Relaxed structures: I4/mmm Sr2ZnN2(110) on P21/m TiS3(001)

2 cells of Sr2ZnN2(110) on 4 of TiS3(001), with [1-11] along [010]; the film is strained by +2.9% and −5.0% in the plane and +0.5% along its normal. The learned potential PET-MAD placed the film on the substrate, for up to three pairs of terminations. DFT then relaxed up to 6 Å on each side of the interface, with the rest of the substrate held and the rest of the film rigid, and the same atoms of each slab alone.

The interface (36 N, 72 S, 36 Sr, 24 Ti and 18 Zn atoms), relaxed in r2SCAN+rVV10:
186
Lattice="-6.8057 0 0 -3.4028 -9.9758 0 0 0 61.44" pbc="T T F"
S -9.364 -8.056 6.732
S -5.961 -8.056 6.732
S -5.95 -5.1 6.728
S -2.547 -5.1 6.728
S -5.961 -3.068 6.732
S -2.558 -3.068 6.732
S -5.95 -0.112 6.728
S -2.547 -0.112 6.728
Ti -7.656 -9.071 8.228
Ti -4.253 -9.071 8.228
Ti -7.656 -4.083 8.228
Ti -4.253 -4.083 8.228
S -7.656 -6.577 9.129
S -4.253 -6.577 9.129
S -4.253 -1.589 9.129
S -0.85 -1.589 9.129
S -9.357 -9.076 9.992
S -5.954 -9.076 9.992
S -5.954 -4.088 9.992
S -2.551 -4.088 9.992
Ti -5.955 -6.582 10.888
Ti -2.552 -6.582 10.888
Ti -5.955 -1.594 10.888
Ti -2.552 -1.594 10.888
S -7.656 -7.607 12.377
S -4.253 -7.607 12.377
S -7.656 -5.578 12.404
S -4.253 -5.578 12.404
S -7.656 -2.619 12.377
S -4.253 -2.619 12.377
S -4.253 -0.59 12.404
S -0.851 -0.59 12.404
S -9.358 -8.945 15.438
S -5.955 -8.945 15.438
S -5.955 -3.958 15.438
S -2.552 -3.958 15.438
S -5.955 -6.916 15.466
S -2.552 -6.916 15.466
S -5.955 -1.928 15.466
S -2.552 -1.928 15.466
Ti -7.656 -7.941 16.955
Ti -4.253 -7.941 16.955
Ti -7.656 -2.954 16.955
Ti -4.253 -2.954 16.955
S -7.656 -5.444 17.852
S -4.253 -5.444 17.852
S -4.253 -0.456 17.852
S -0.851 -0.456 17.852
S -9.358 -7.942 18.728
S -5.955 -7.942 18.728
S -5.955 -2.954 18.728
S -2.552 -2.954 18.728
Ti -5.955 -5.445 19.625
Ti -2.552 -5.445 19.625
Ti -5.955 -0.457 19.625
Ti -2.552 -0.457 19.625
S -7.656 -9.429 21.141
S -4.253 -9.429 21.141
S -7.656 -6.47 21.114
S -4.253 -6.47 21.114
S -7.656 -4.441 21.141
S -4.253 -4.441 21.141
S -4.253 -1.482 21.114
S -0.851 -1.482 21.114
S -9.358 -7.809 24.175
S -5.955 -7.809 24.175
S -5.955 -5.779 24.203
S -2.552 -5.779 24.203
S -5.955 -2.821 24.175
S -2.552 -2.821 24.175
S -5.955 -0.791 24.203
S -2.552 -0.791 24.203
Ti -7.656 -6.805 25.691
Ti -4.253 -6.805 25.691
Ti -4.253 -1.817 25.691
Ti -0.851 -1.817 25.691
S -7.662 -9.302 26.581
S -4.262 -9.297 26.574
S -7.651 -4.301 26.6
S -4.245 -4.314 26.599
S -5.952 -6.812 27.469
S -2.552 -6.81 27.47
S -5.959 -1.83 27.472
S -2.552 -1.83 27.473
Ti -9.374 -9.307 28.329
Ti -5.961 -9.322 28.332
Ti -5.942 -4.316 28.354
Ti -2.54 -4.309 28.362
S -7.604 -5.391 29.792
S -4.207 -5.371 29.847
S -4.301 -0.39 29.816
S -0.877 -0.403 29.781
S -7.644 -8.311 29.898
S -4.259 -8.344 29.9
S -4.277 -3.323 29.932
S -7.679 -3.356 30.059
Sr -2.882 -4.129 32.794
Sr -5.812 -2.428 32.774
Sr -7.983 -9.118 32.906
Sr -4.122 -7.407 32.884
Zn -6.925 -5.78 32.967
Zn -1.786 -0.795 32.979
N -8.588 -6.525 33.09
N -5.269 -5.022 33.072
N -3.44 -1.547 33.09
N -0.122 -0.046 33.082
Sr -10.136 -9.967 35.645
N -7.726 -9.019 35.648
Zn -6.061 -8.281 35.628
N -4.398 -7.541 35.641
Sr -8.791 -6.592 35.648
Sr -5.026 -4.96 35.628
N -2.622 -4.032 35.633
Zn -7.762 -3.293 35.6
N -6.097 -2.554 35.633
Sr -3.693 -1.624 35.636
Sr -7.95 -9.089 38.366
Sr -4.17 -7.476 38.367
N -8.594 -6.477 38.364
Zn -6.908 -5.791 38.367
N -5.227 -5.093 38.366
Sr -2.846 -4.101 38.366
Sr -5.872 -2.489 38.367
N -3.49 -1.489 38.364
Zn -1.804 -0.803 38.367
N -0.123 -0.105 38.366
Sr -10.125 -9.97 41.096
N -7.743 -8.971 41.093
Zn -6.058 -8.285 41.096
N -4.377 -7.587 41.095
Sr -8.801 -6.595 41.094
Sr -5.021 -4.982 41.096
N -2.639 -3.983 41.093
Zn -7.759 -3.297 41.096
N -6.078 -2.599 41.095
Sr -3.697 -1.607 41.094
Sr -7.95 -9.089 43.823
Sr -4.17 -7.476 43.824
N -8.594 -6.477 43.822
Zn -6.908 -5.791 43.824
N -5.227 -5.093 43.824
Sr -2.846 -4.101 43.823
Sr -5.872 -2.489 43.824
N -3.49 -1.489 43.822
Zn -1.804 -0.803 43.824
N -0.123 -0.105 43.824
Sr -10.125 -9.97 46.553
N -7.743 -8.971 46.55
Zn -6.058 -8.285 46.553
N -4.377 -7.587 46.552
Sr -8.801 -6.595 46.552
Sr -5.021 -4.982 46.553
N -2.639 -3.983 46.55
Zn -7.759 -3.297 46.553
N -6.078 -2.599 46.552
Sr -3.697 -1.607 46.552
Sr -7.95 -9.089 49.281
Sr -4.17 -7.476 49.282
N -8.594 -6.477 49.279
Zn -6.908 -5.791 49.282
N -5.227 -5.093 49.281
Sr -2.846 -4.101 49.281
Sr -5.872 -2.489 49.282
N -3.49 -1.489 49.279
Zn -1.804 -0.803 49.282
N -0.123 -0.105 49.281
Sr -10.143 -9.957 51.984
N -7.725 -9.03 52.022
Zn -6.06 -8.281 52.024
N -4.398 -7.527 52.023
Sr -8.783 -6.603 51.983
Sr -5.038 -4.969 51.984
N -2.621 -4.042 52.022
Zn -7.761 -3.294 52.024
N -6.099 -2.539 52.023
Sr -3.679 -1.615 51.983
N -8.568 -6.547 54.628
N -5.254 -5.027 54.629
N -3.464 -1.56 54.628
N -0.15 -0.039 54.629
Sr -7.992 -9.135 54.68
Sr -4.126 -7.424 54.682
Zn -6.911 -5.788 54.722
Sr -2.887 -4.147 54.68
Sr -5.827 -2.437 54.682
Zn -1.806 -0.8 54.722

The strained slab of I4/mmm Sr2ZnN2(110) alone (36 N, 36 Sr and 18 Zn atoms), relaxed in r2SCAN+rVV10:
90
Lattice="-6.8057 0 0 -3.4028 -9.9758 0 0 0 35.84" pbc="T T F"
Zn -6.911 -5.808 7.022
Zn -1.807 -0.821 7.022
Sr -7.994 -9.152 7.055
Sr -4.126 -7.452 7.055
N -8.574 -6.564 7.117
N -5.249 -5.052 7.117
Sr -2.89 -4.164 7.055
Sr -5.828 -2.464 7.055
N -3.47 -1.576 7.117
N -0.145 -0.064 7.117
N -7.73 -9.044 9.721
Zn -6.06 -8.302 9.718
N -4.39 -7.56 9.723
N -2.626 -4.056 9.721
Zn -7.761 -3.314 9.718
N -6.091 -2.572 9.723
Sr -8.778 -6.619 9.753
Sr -5.042 -4.997 9.753
Sr -3.674 -1.631 9.753
Sr -6.744 -0.009 9.753
Sr -7.948 -9.109 12.463
Sr -4.169 -7.497 12.463
N -8.592 -6.498 12.461
Zn -6.907 -5.811 12.463
N -5.225 -5.114 12.463
Sr -2.844 -4.122 12.463
Sr -5.87 -2.509 12.463
N -3.488 -1.51 12.461
Zn -1.802 -0.824 12.463
N -0.121 -0.126 12.463
N -7.741 -8.992 15.19
Zn -6.056 -8.306 15.192
N -4.375 -7.608 15.191
Sr -8.799 -6.616 15.191
Sr -5.019 -5.003 15.192
N -2.637 -4.004 15.19
Zn -7.757 -3.318 15.192
N -6.076 -2.62 15.191
Sr -3.695 -1.628 15.191
Sr -6.721 -0.015 15.192
Sr -7.948 -9.109 17.92
Sr -4.169 -7.497 17.921
N -8.592 -6.498 17.918
Zn -6.907 -5.811 17.921
N -5.225 -5.114 17.92
Sr -2.844 -4.122 17.92
Sr -5.87 -2.509 17.921
N -3.488 -1.51 17.918
Zn -1.802 -0.824 17.921
N -0.121 -0.126 17.92
N -7.741 -8.992 20.647
Zn -6.056 -8.306 20.65
N -4.375 -7.608 20.649
Sr -8.799 -6.616 20.649
Sr -5.019 -5.003 20.65
N -2.637 -4.004 20.647
Zn -7.757 -3.318 20.65
N -6.076 -2.62 20.649
Sr -3.695 -1.628 20.649
Sr -6.721 -0.015 20.65
Sr -7.948 -9.109 23.378
Sr -4.169 -7.497 23.378
N -8.592 -6.498 23.376
Zn -6.907 -5.811 23.378
N -5.225 -5.114 23.378
Sr -2.844 -4.122 23.378
Sr -5.87 -2.509 23.378
N -3.488 -1.51 23.376
Zn -1.802 -0.824 23.378
N -0.121 -0.126 23.378
N -7.723 -9.051 26.119
Zn -6.058 -8.302 26.121
N -4.396 -7.548 26.12
Sr -8.781 -6.623 26.08
Sr -5.037 -4.99 26.081
N -2.619 -4.063 26.119
Zn -7.76 -3.314 26.121
N -6.098 -2.56 26.12
Sr -3.677 -1.636 26.08
Sr -6.738 -0.002 26.081
N -8.567 -6.568 28.725
N -5.252 -5.048 28.726
N -3.462 -1.58 28.725
N -0.148 -0.06 28.726
Sr -7.99 -9.156 28.777
Sr -4.124 -7.445 28.779
Zn -6.909 -5.809 28.819
Sr -2.885 -4.168 28.777
Sr -5.826 -2.457 28.779
Zn -1.804 -0.821 28.819
